Relaxed surfaces of SrSiO3 (P21/c)

Miller indices refer to the conventional cell with roughly a = 7.5 Å, b = 6.2 Å, c = 13.6 Å, beta = 116.8°. A slab's termination, or an adsorbate's site, needn't be the most stable one. Unless it was free, the lattice is the bulk crystal's, which may come from another functional.

A (001) slab (24 O, 8 Si and 8 Sr atoms), relaxed in r2SCAN+rVV10 with the first 16 atoms held:
40
Lattice="6.0453 0 0 0 7.4502 0 0 0 27.8158" pbc="T T F"
Si 3.554 5.712 12.019
O 4.987 6.421 12.133
Si 3.925 2.636 12.331
Sr 0.589 0.839 12.417
O 2.312 6.475 12.675
O 3.549 4.212 12.792
Sr 0.558 4.562 12.839
O 4.096 1.809 13.682
O 1.074 2.574 14.134
O 0.527 0.172 15.023
Sr 3.581 7.271 14.977
O 5.335 5.358 15.141
Sr 3.612 3.544 15.399
Si 0.903 1.747 15.484
O 1.965 5.413 15.682
Si 0.532 6.121 15.796
O 3.913 4.799 8.16
O 1.112 5.322 8.762
Sr 5.593 3.03 9.007
Si 2.571 4.728 9.034
O 3.838 1.148 9.217
O 2.125 3.139 9.219
Sr 5.269 6.666 9.21
O 1.043 0.898 9.8
Si 2.461 1.661 9.836
O 3.202 5.327 10.479
O 2.679 2.032 11.467
O 5.297 2.832 11.483
O 2.274 1.552 16.333
O 5.701 2.351 16.349
O 0.18 6.507 17.337
Si 5.483 2.723 17.979
O 4.066 3.486 18.016
O 5.147 1.244 18.597
O 0.816 3.236 18.599
Sr 2.246 5.168 18.606
Sr 2.571 1.354 18.809
Si 5.594 7.106 18.782
O 4.135 6.512 19.053
O 0.89 7.035 19.656

A (001) slab (24 O, 8 Si and 8 Sr atoms), relaxed in r2SCAN+rVV10:
40
Lattice="6.0453 0 0 0 7.4502 0 0 0 26.9103" pbc="T T F"
O 1.514 1.161 7.742
O 0.415 6.271 8.576
Sr 3.555 5.943 8.784
Sr 3.449 2.236 8.942
O 5.153 4.05 8.852
Si 0.966 0.353 8.981
O 1.931 4.137 9.217
Si 0.449 4.775 9.329
O 5.672 0.965 9.813
O 2.199 0.222 10.016
O 0.376 5.137 10.967
O 3.811 5.742 11.091
Si 5.527 1.324 11.443
O 4.079 2.012 11.588
Si 5.189 5.698 11.893
Sr 2.419 3.898 11.956
O 0.71 2.099 12.121
O 5.561 7.294 12.274
Sr 2.464 0.2 12.435
O 5.038 4.899 13.26
O 2.015 5.618 13.65
Sr 5.487 2.867 14.475
O 2.538 3.223 14.636
O 3.732 0.968 14.789
Si 2.166 4.819 15.017
Sr 5.442 6.619 14.955
O 1.056 1.055 15.322
Si 2.505 1.742 15.467
O 0.788 4.775 15.819
O 3.399 5.38 15.943
O 5.221 2.845 16.894
O 2.649 2.102 17.098
Si 3.472 5.742 17.581
O 4.954 6.38 17.694
Si 3.988 2.713 17.93
Sr 0.427 0.831 17.969
Sr 0.533 4.574 18.126
O 2.131 6.467 18.058
O 3.438 4.246 18.334
O 4.537 1.906 19.168

A (100) slab (48 O, 16 Si and 16 Sr atoms), relaxed in r2SCAN+rVV10:
80
Lattice="6.0453 0 0 0 13.4438 0 0 0 28.5274" pbc="T T F"
O 5.245 5.259 7.922
O 3.823 11.981 7.922
O 1.965 4.744 8.098
O 1.058 11.466 8.098
Si 0.544 5.116 8.705
Si 2.478 11.838 8.705
Sr 2.464 2.526 9.117
Sr 0.559 9.248 9.117
Sr 3.556 6.124 9.325
Sr 5.512 12.846 9.325
O 0.712 6.576 9.597
O 2.31 13.298 9.597
O 0.437 3.929 9.923
O 2.586 10.651 9.923
O 5.106 1.676 10.354
O 3.809 3.978 10.409
O 3.962 8.398 10.354
O 5.259 10.7 10.409
Si 5.202 3.242 10.675
Si 3.866 9.964 10.675
Si 2.102 0.071 11.247
Si 0.921 6.793 11.247
O 2.033 1.655 11.424
O 0.99 8.377 11.424
O 2.24 6.007 11.67
O 0.782 12.729 11.67
O 5.653 6.135 12.034
O 3.415 12.857 12.034
O 5.506 3.489 12.314
O 3.562 10.21 12.314
Sr 2.452 3.702 12.626
Sr 0.57 10.424 12.626
Sr 5.427 0.917 12.822
Sr 3.641 7.639 12.822
Si 5.509 4.943 13.192
Si 3.559 11.665 13.192
O 4.086 5.193 13.887
O 4.982 11.915 13.887
O 0.707 4.77 14.177
O 2.316 11.492 14.177
O 3.73 1.952 14.35
O 5.338 8.674 14.35
O 1.063 1.529 14.64
O 1.96 8.251 14.64
Si 2.486 1.779 15.336
Si 0.536 8.501 15.336
Sr 2.404 5.805 15.706
Sr 0.619 12.527 15.706
Sr 5.475 3.019 15.901
Sr 3.593 9.741 15.901
O 2.483 3.233 16.213
O 0.54 9.955 16.213
O 2.631 0.587 16.494
O 0.392 7.309 16.494
O 5.263 0.715 16.858
O 3.805 7.437 16.858
O 5.055 5.067 17.103
O 4.013 11.789 17.103
Si 5.125 6.65 17.281
Si 3.943 13.372 17.281
Si 2.179 3.48 17.852
Si 0.843 10.202 17.852
O 0.786 2.744 18.119
O 2.236 9.466 18.119
O 2.083 5.046 18.173
O 0.939 11.767 18.173
O 3.46 2.793 18.604
O 5.608 9.515 18.604
O 3.735 0.146 18.931
O 5.333 6.868 18.931
Sr 0.533 0.598 19.203
Sr 2.489 7.32 19.203
Sr 5.486 4.196 19.411
Sr 3.582 10.918 19.411
Si 3.567 1.606 19.822
Si 5.501 8.327 19.822
O 4.987 1.978 20.43
O 4.081 8.7 20.43
O 2.222 1.463 20.605
O 0.8 8.185 20.605

A (10-2) slab (48 O, 16 Si and 16 Sr atoms), relaxed in r2SCAN+rVV10:
80
Lattice="6.0453 0 0 0 14.8314 0 0 0 27.7679" pbc="T T F"
O 3.84 6.846 7.763
O 5.228 14.262 7.763
Sr 3.519 4.603 8.231
Sr 5.549 12.019 8.231
Si 5.229 0.239 9.134
Si 3.839 7.654 9.134
O 0.366 1.404 9.209
O 2.657 8.82 9.209
O 1.838 3.637 9.581
O 5.243 3.839 9.606
O 1.184 11.053 9.581
O 3.825 11.254 9.606
O 3.861 0.794 9.734
O 5.207 8.21 9.734
Si 0.462 2.883 9.908
Si 2.56 10.299 9.908
O 3.302 6.421 10.21
O 5.766 13.836 10.21
Sr 0.587 6.278 10.449
Sr 2.435 13.693 10.449
Sr 3.551 2.734 11.317
Sr 5.517 10.15 11.317
O 0.371 2.603 11.578
O 2.651 10.018 11.578
Si 3.52 6.156 11.86
Si 5.548 13.572 11.86
O 2.155 0.686 12.034
O 0.868 8.102 12.034
O 2.288 5.207 12.21
O 5.002 5.652 12.233
O 0.735 12.622 12.21
O 4.066 13.068 12.233
O 5.604 0.266 12.519
O 3.464 7.682 12.519
Si 0.805 1.334 12.598
Si 2.218 8.749 12.598
O 4.028 2.692 13.711
Sr 0.521 4.323 13.669
O 5.04 10.108 13.711
Sr 2.501 11.739 13.669
Sr 3.544 0.309 14.099
O 1.005 1.94 14.057
Sr 5.524 7.724 14.099
O 2.017 9.356 14.057
Si 3.828 3.298 15.169
O 2.581 4.366 15.249
Si 5.24 10.714 15.169
O 0.441 11.781 15.249
O 1.044 6.396 15.535
O 1.979 13.812 15.535
O 3.758 6.841 15.557
O 5.31 14.257 15.557
O 5.177 3.946 15.734
O 3.891 11.361 15.734
Si 2.525 5.892 15.908
Si 0.498 13.307 15.908
O 3.394 2.029 16.19
O 5.674 9.445 16.19
Sr 0.528 1.898 16.451
Sr 2.495 9.313 16.451
Sr 5.458 5.77 17.319
Sr 3.61 13.186 17.319
O 2.743 5.627 17.558
O 0.279 13.043 17.558
Si 3.485 1.749 17.86
Si 5.583 9.165 17.86
O 0.839 3.838 18.034
O 2.184 11.254 18.034
O 2.22 0.793 18.162
O 4.861 0.995 18.187
O 0.803 8.209 18.162
O 4.207 8.411 18.187
O 3.389 3.228 18.559
Si 2.206 4.393 18.634
O 5.679 10.644 18.559
Si 0.816 11.809 18.634
Sr 0.496 0.029 19.537
Sr 2.526 7.444 19.537
O 2.206 5.201 20.005
O 0.817 12.617 20.005

A (011) slab (48 O, 16 Si and 16 Sr atoms), relaxed in r2SCAN+rVV10 with the first 26 atoms held:
80
Lattice="7.4502 0 0 1.3166 13.4038 0 0 0 25.8902" pbc="T T F"
Si 5.712 2.107 11.219
O 5.413 6.093 11.452
O 4.212 2.799 11.563
Sr 4.205 11.94 11.581
Si 2.636 2.218 11.691
O 3.408 9.313 11.674
Sr 7.928 12.331 11.743
O 1.694 6.564 11.999
O 2.689 0.844 12.495
O 6.421 1.563 12.549
O 1.809 3.346 12.452
Sr 7.271 4.735 12.576
Sr 3.544 5.098 12.795
Sr 5.223 8.306 13.096
Sr 1.495 8.668 13.314
O 2.346 11.841 13.341
O 6.958 10.057 13.438
O 6.078 12.56 13.395
O 7.073 6.84 13.891
Sr 0.839 1.073 14.147
O 5.358 4.091 14.216
Si 6.13 11.185 14.199
Sr 4.562 1.463 14.31
O 4.555 10.604 14.327
O 3.354 7.31 14.438
Si 3.055 11.296 14.671
O 6.747 12.927 7.883
O 0.942 1.093 8.033
O 4.591 2.178 8.143
Sr 5.214 11.047 8.133
Sr 1.349 11.832 8.184
O 7.267 9.862 8.416
Si 4.739 0.714 8.708
O 5.333 6.481 8.773
Sr 0.7 3.588 8.857
O 3.174 10.268 9.122
O 4.555 13.371 9.056
Sr 4.502 4.322 9.189
Si 1.747 0.653 9.319
O 2.245 7.793 9.708
O 2.42 5.07 9.861
O 7.596 6.064 9.936
Si 7.079 9.72 10.006
Si 6.091 6.765 10.124
O 2.086 2.043 10.157
O 2.295 12.944 10.202
O 5.416 0.788 10.26
Si 2.611 9.288 10.274
Si 1.698 6.411 10.399
O 6.482 3.297 10.473
O 6.181 10.99 10.466
O 6.408 8.339 10.567
O 1.101 9.926 10.746
O 7.666 3.478 15.144
O 2.359 5.064 15.323
O 2.586 2.414 15.424
O 2.285 10.106 15.418
Si 7.069 6.993 15.491
Si 6.156 4.116 15.617
O 3.35 12.616 15.63
O 6.472 0.46 15.688
O 6.68 11.361 15.733
Si 2.676 6.638 15.767
Si 1.687 3.683 15.884
O 1.171 7.34 15.954
O 6.347 8.334 16.029
O 6.522 5.611 16.182
Si 7.02 12.751 16.571
Sr 4.265 9.082 16.702
O 4.212 0.033 16.835
O 5.593 3.136 16.768
Sr 8.067 9.816 17.034
O 3.433 6.922 17.117
Si 4.028 12.689 17.182
O 1.5 3.541 17.474
Sr 7.418 1.572 17.706
O 4.176 11.226 17.747
Sr 3.552 2.357 17.758
O 7.824 12.311 17.857
O 2.02 0.477 18.007

A (001) slab (48 O, 16 Si and 16 Sr atoms), relaxed in r2SCAN+rVV10 with the first 42 atoms held:
80
Lattice="6.0453 0 0 0 7.4502 0 0 0 39.7789" pbc="T T F"
O 4.096 1.809 13.682
O 1.074 2.574 14.134
O 0.527 0.172 15.023
Sr 3.581 7.271 14.977
O 5.335 5.358 15.141
Sr 3.612 3.544 15.399
Si 0.903 1.747 15.484
O 1.965 5.413 15.682
Si 0.532 6.121 15.796
O 2.24 1.694 16.348
O 5.672 2.272 16.391
O 0.374 6.495 17.407
O 3.805 7.073 17.449
Si 5.514 2.645 18.001
O 4.081 3.354 18.115
Si 5.143 7.02 18.313
Sr 2.433 5.223 18.398
O 0.71 3.408 18.656
O 5.519 1.145 18.774
Sr 2.465 1.495 18.82
O 4.972 6.193 19.663
O 1.949 6.958 20.116
Sr 5.487 4.205 20.959
O 2.496 4.555 21.005
O 3.733 2.292 21.123
Sr 5.456 0.477 21.38
Si 2.12 6.13 21.466
O 1.058 2.346 21.664
Si 2.491 3.055 21.778
O 0.782 6.078 22.33
O 3.396 6.656 22.372
O 2.649 3.428 23.388
O 5.263 4.006 23.43
Si 3.554 7.029 23.983
O 4.987 0.288 24.097
Si 3.925 3.953 24.294
Sr 0.589 2.156 24.38
O 2.312 0.342 24.638
O 3.549 5.528 24.755
Sr 0.558 5.879 24.802
O 4.096 3.126 25.645
O 1.074 3.891 26.097
O 0.934 5.207 8.534
O 3.789 4.836 8.585
Sr 5.46 3.044 9.027
Si 2.299 4.658 9.144
O 3.776 1.15 9.219
O 1.938 3.036 9.163
Sr 5.263 6.686 9.219
O 1.035 0.771 9.902
Si 2.396 1.626 9.86
O 2.376 5.14 10.75
O 2.639 2.061 11.47
O 5.249 2.859 11.495
O 4.808 6.197 11.714
Si 3.316 5.641 12.001
Si 3.886 2.662 12.346
Sr 0.531 0.813 12.384
O 3.463 4.198 12.878
Sr 0.526 4.563 12.906
O 2.324 6.537 12.891
Sr 3.548 1.137 26.873
O 0.44 1.502 26.901
O 5.346 6.613 26.888
Si 0.863 3.038 27.433
Sr 3.554 4.887 27.395
Si 0.293 0.059 27.778
O 1.785 6.953 28.065
O 2.227 2.842 28.284
O 5.662 3.639 28.309
O 5.399 0.56 29.029
Si 5.418 4.074 29.919
O 4.058 4.929 29.877
Si 5.322 1.042 30.635
O 4.96 2.664 30.616
O 0.754 4.55 30.56
Sr 2.24 6.464 30.559
Sr 2.438 2.656 30.752
O 3.957 0.493 31.245
O 0.766 0.864 31.194

A (100) slab (72 O, 24 Si and 24 Sr atoms), relaxed in r2SCAN+rVV10 with the first 48 atoms held:
120
Lattice="6.0453 0 0 0 13.4438 0 0 0 35.1571" pbc="T T F"
O 4.081 5.17 13.903
O 4.987 11.892 13.903
O 0.71 4.713 14.198
O 2.312 11.435 14.198
O 3.733 2.009 14.33
O 5.335 8.731 14.33
O 1.058 1.552 14.625
O 1.965 8.274 14.625
Si 2.491 1.774 15.307
Si 0.532 8.496 15.307
Sr 2.433 5.77 15.695
Sr 0.589 12.492 15.695
Sr 5.487 3.027 15.957
Sr 3.581 9.749 15.957
O 2.496 3.146 16.29
O 0.527 9.868 16.29
O 2.649 0.511 16.374
O 0.374 7.233 16.374
O 5.263 0.737 16.908
O 3.805 7.459 16.908
O 4.972 5.087 17.135
O 4.096 11.809 17.135
Si 5.143 6.666 17.255
Si 3.925 13.388 17.255
Si 2.12 3.455 17.902
Si 0.903 10.177 17.902
O 1.949 5.033 18.022
O 1.074 11.755 18.022
O 0.782 2.662 18.249
O 2.24 9.384 18.249
O 3.396 2.888 18.783
O 5.672 9.61 18.783
O 3.549 0.253 18.867
O 5.519 6.975 18.867
Sr 0.558 0.372 19.2
Sr 2.465 7.093 19.2
Sr 5.456 4.351 19.462
Sr 3.612 11.073 19.462
Si 3.554 1.625 19.85
Si 5.514 8.347 19.85
O 4.987 1.847 20.532
O 4.081 8.569 20.532
O 2.312 1.39 20.827
O 0.71 8.112 20.827
O 3.733 5.408 20.959
O 5.335 12.13 20.959
O 1.058 4.951 21.254
O 1.965 11.673 21.254
O 5.248 5.245 7.924
O 3.82 11.967 7.924
O 1.968 4.736 8.103
O 1.055 11.458 8.103
Si 0.545 5.101 8.71
Si 2.478 11.823 8.71
Sr 2.471 2.511 9.119
Sr 0.551 9.233 9.119
Sr 3.559 6.115 9.326
Sr 5.509 12.837 9.326
O 0.702 6.555 9.613
O 2.32 13.276 9.613
O 0.441 3.908 9.923
O 2.582 10.63 9.923
O 5.096 1.666 10.356
O 3.811 3.971 10.405
O 3.972 8.387 10.356
O 5.257 10.693 10.405
Si 5.202 3.231 10.676
Si 3.866 9.953 10.676
Si 2.099 0.058 11.26
Si 0.924 6.78 11.26
O 2.031 1.643 11.422
O 0.992 8.365 11.422
O 2.25 6.001 11.677
O 0.772 12.723 11.677
O 5.67 6.125 12.074
O 3.398 12.847 12.074
O 5.504 3.48 12.312
O 3.564 10.201 12.312
Sr 2.451 3.691 12.616
Sr 0.572 10.413 12.616
Sr 5.42 0.918 12.828
Sr 3.648 7.64 12.828
Si 5.511 4.916 13.214
Si 3.557 11.637 13.214
Si 2.488 5.205 21.943
Si 0.535 11.927 21.943
Sr 0.625 2.481 22.329
Sr 2.397 9.203 22.329
Sr 5.473 6.43 22.541
Sr 3.595 13.152 22.541
O 2.481 6.641 22.846
O 0.541 13.363 22.846
O 2.647 3.996 23.083
O 0.375 10.717 23.083
O 5.273 4.12 23.48
O 3.795 10.842 23.48
O 4.014 1.756 23.735
O 5.054 8.478 23.735
Si 3.946 3.341 23.897
Si 5.122 10.063 23.897
Si 0.844 0.168 24.481
Si 2.179 6.89 24.481
O 0.949 1.734 24.801
O 0.789 6.15 24.752
O 2.073 8.455 24.801
O 2.234 12.872 24.752
O 3.464 6.213 25.234
O 5.604 12.934 25.234
O 3.725 3.566 25.544
O 5.343 10.288 25.544
Sr 0.537 4.006 25.831
Sr 2.486 10.728 25.831
Sr 3.574 0.888 26.039
Sr 5.494 7.61 26.039
Si 3.568 5.02 26.447
Si 5.5 11.742 26.447
O 4.991 5.385 27.054
O 4.078 12.107 27.054
O 2.225 4.876 27.233
O 0.798 11.598 27.233

A (10-2) slab (72 O, 24 Si and 24 Sr atoms), relaxed in r2SCAN+rVV10 with the first 48 atoms held:
120
Lattice="6.0453 0 0 0 14.8314 0 0 0 33.7773" pbc="T T F"
O 4.096 2.725 13.709
Sr 0.589 4.318 13.674
O 4.972 10.14 13.709
Sr 2.433 11.734 13.674
Sr 3.612 0.314 14.094
O 1.074 1.907 14.059
Sr 5.456 7.73 14.094
O 1.949 9.323 14.059
Si 3.925 3.325 15.175
Si 5.143 10.741 15.175
O 2.649 4.366 15.286
O 0.374 11.782 15.286
O 1.058 6.397 15.433
O 1.965 13.812 15.433
O 5.263 3.99 15.728
O 3.733 6.865 15.709
O 3.805 11.406 15.728
O 5.335 14.281 15.709
Si 2.491 5.886 15.937
Si 0.532 13.301 15.937
O 3.549 2.022 16.173
O 5.519 9.438 16.173
Sr 0.558 1.777 16.428
Sr 2.465 9.193 16.428
Sr 5.487 5.867 17.349
Sr 3.581 13.282 17.349
O 2.496 5.622 17.605
O 0.527 13.038 17.605
Si 3.554 1.758 17.84
Si 5.514 9.174 17.84
O 0.782 3.653 18.049
O 2.24 11.069 18.049
O 2.312 0.779 18.068
O 0.71 8.195 18.068
O 4.987 1.247 18.344
O 4.081 8.663 18.344
O 3.396 3.278 18.491
O 5.672 10.694 18.491
Si 2.12 4.319 18.603
Si 0.903 11.735 18.603
O 4.972 5.737 19.719
Sr 2.433 7.33 19.684
O 4.096 13.152 19.719
Sr 0.589 14.746 19.684
Sr 5.456 3.326 20.103
O 1.949 4.919 20.068
Sr 3.612 10.741 20.103
O 1.074 12.335 20.068
O 3.842 6.833 7.76
O 5.226 14.249 7.76
Sr 3.542 4.588 8.232
Sr 5.526 12.003 8.232
Si 5.225 0.234 9.126
Si 3.843 7.65 9.126
O 0.368 1.394 9.201
O 2.655 8.81 9.201
O 1.857 3.616 9.567
O 5.265 3.834 9.627
O 1.165 11.032 9.567
O 3.803 11.25 9.627
O 3.859 0.797 9.721
O 5.209 8.212 9.721
Si 0.483 2.867 9.91
Si 2.54 10.283 9.91
O 3.316 6.418 10.208
O 5.752 13.834 10.208
Sr 0.583 6.266 10.442
Sr 2.439 13.682 10.442
Sr 3.568 2.737 11.322
Sr 5.5 10.153 11.322
O 0.411 2.574 11.578
O 2.612 9.989 11.578
Si 3.528 6.14 11.853
Si 5.54 13.555 11.853
O 2.2 0.664 12.032
O 0.823 8.079 12.032
O 2.315 5.16 12.179
O 5.013 5.662 12.248
O 0.708 12.575 12.179
O 4.056 13.078 12.248
O 5.651 0.237 12.54
O 3.417 7.653 12.54
Si 0.853 1.309 12.6
Si 2.17 8.725 12.6
Si 5.193 6.335 21.177
O 0.394 7.407 21.237
Si 3.875 13.751 21.177
O 2.628 14.823 21.237
O 1.033 1.982 21.529
O 1.99 9.397 21.529
O 3.73 2.484 21.598
O 5.338 9.9 21.598
O 3.846 6.98 21.745
O 5.222 14.396 21.745
Si 2.517 1.504 21.924
Si 0.506 8.92 21.924
O 5.634 5.07 22.199
O 3.434 12.486 22.199
Sr 2.478 4.907 22.455
Sr 0.545 12.322 22.455
Sr 5.462 1.378 23.335
Sr 3.606 8.793 23.335
O 2.729 1.226 23.569
O 0.293 8.642 23.569
Si 5.562 4.777 23.868
Si 3.506 12.192 23.868
O 2.186 6.847 24.057
O 0.837 14.263 24.057
O 0.78 3.81 24.151
O 4.188 4.028 24.21
O 2.243 11.225 24.151
O 4.88 11.443 24.21
O 5.677 6.25 24.577
O 3.391 13.666 24.577
Si 0.82 7.41 24.652
Si 2.203 14.825 24.652
Sr 2.503 3.056 25.546
Sr 0.52 10.472 25.546
O 2.204 0.811 26.018
O 0.819 8.226 26.018
